Relaxed point defects in Li4TeCl2 (Fddd)

Each is one defect in a periodic cell, named by the atoms that it adds and removes. Nearby atoms may have rearranged, and its site needn't be the most stable one. Unless it was free, the lattice is the bulk crystal's, which may come from another functional.

S in place of one Cl atom (Cl15Li32STe8, charge +1), loosely relaxed in r2SCAN:
56
Lattice="0 0 -11.3892 -7.8899 6.3539 -5.6946 7.8899 6.3539 -5.6946" pbc="T T T"
Cl -1.078 11.112 -20.391
Li -2.601 9.598 -19.066
Li 0.638 9.578 -17.9
Cl -3.005 7.808 -17.357
Cl 4.974 8.075 -17.353
Cl -1.213 10.942 -17.027
Li 6.507 6.436 -16.415
Li -1.295 6.417 -16.29
Li 3.27 9.472 -16.282
Te 0.995 7.941 -15.697
Li -4.505 6.467 -15.107
Li 3.32 6.472 -15.113
Li -1.343 9.405 -15.112
Cl -1.148 4.901 -14.353
Cl 4.969 7.885 -14.013
Cl -3.014 8.009 -14.017
Li -7.256 6.005 -13.862
Li 0.664 6.353 -13.466
Li 1.311 9.539 -13.472
Li -2.757 3.302 -13.433
Te 2.905 4.771 -12.944
Te -0.944 11.107 -12.948
Te -5.071 4.903 -12.743
Li -2.614 6.31 -12.28
Li 5.155 6.277 -12.264
Li -3.178 9.601 -12.257
Li 0.603 3.572 -12.079
Cl 0.995 7.951 -11.674
Cl -1.036 4.821 -11.017
Li 3.364 3.099 -10.708
Li 2.629 6.463 -10.683
Li -0.648 9.429 -10.678
Li -5.091 6.318 -10.343
Te 0.993 1.583 -10.059
Te -2.891 7.942 -9.976
Te 4.891 7.937 -9.975
Li 7.033 6.244 -9.633
Li -1.41 3.054 -9.413
Li -0.614 6.463 -9.313
Li 2.596 9.407 -9.317
Cl 3.031 4.787 -9.002
Cl -4.782 4.652 -8.659
Cl 0.989 7.936 -8.264
Li 1.34 3.513 -8.16
Li -3.161 6.229 -7.741
Li 4.573 6.285 -7.68
Te -0.866 4.623 -7.048
Li -3.301 3.213 -6.572
Li 1.337 6.292 -6.511
Li -6.51 5.956 -6.396
Cl 3.189 4.93 -5.638
Cl -4.88 4.703 -5.322
Li -0.823 3.223 -4.64
S 0.985 1.594 -4.175
Li 2.84 3.28 -3.935
Cl 0.982 1.59 -2.093

S in place of one Cl atom (Cl15Li32STe8, atomic moments summing to 0.6 μB), relaxed in r2SCAN:
56
Lattice="0 0 -11.3892 -7.8899 6.3539 -5.6946 7.8899 6.3539 -5.6946" pbc="T T T"
Cl -1.018 11.138 -20.184
Li -2.698 9.602 -19.169
Li 0.641 9.58 -17.91
Cl -3.011 7.938 -17.366
Cl 4.957 7.912 -17.365
Cl -1.028 11.061 -16.876
Li -1.347 6.475 -16.259
Li 6.55 6.412 -16.247
Li 3.328 9.42 -16.22
Te 0.994 7.945 -15.674
Li 3.269 6.378 -15.093
Li -1.297 9.48 -15.073
Li -4.591 6.398 -15.005
Cl -1.028 4.817 -14.489
Cl -2.957 7.958 -14.023
Cl 4.888 7.973 -14.031
Li -2.574 3.214 -13.428
Li 0.678 6.277 -13.439
Li 1.294 9.578 -13.432
Li -7.286 6.212 -13.16
Te -4.917 4.724 -12.792
Te 2.94 4.763 -12.841
Te -0.968 11.119 -12.835
Li -2.585 6.26 -12.275
Li 5.245 6.264 -12.274
Li -3.257 9.601 -12.23
Li 0.689 3.334 -12.108
Cl 0.996 7.938 -11.646
Cl -0.988 4.734 -11.118
Li -5.185 6.392 -10.607
Li 2.654 6.409 -10.613
Li -0.658 9.474 -10.573
Li 3.329 3.135 -10.541
Te -2.912 7.917 -10.01
Te 4.938 7.953 -10.015
Te 1.005 1.603 -9.784
Li 7.457 6.583 -9.651
Li -0.639 6.448 -9.396
Li 2.618 9.431 -9.394
Li -1.323 3.128 -9.322
Cl -4.949 4.786 -8.762
Cl 2.945 4.797 -8.811
Cl 0.975 7.966 -8.307
Li -3.292 6.326 -7.764
Li 4.672 6.274 -7.798
Li 1.38 3.348 -7.301
Te -1.015 4.812 -7.142
Li -3.32 3.274 -6.556
Li -6.539 6.159 -6.569
Li 1.324 6.324 -6.552
S 0.996 1.539 -5.7
Cl 2.943 4.757 -5.509
Cl -4.946 4.784 -5.403
Li -0.703 3.161 -4.935
Li 2.43 2.865 -3.957
Cl 0.94 1.62 -2.334
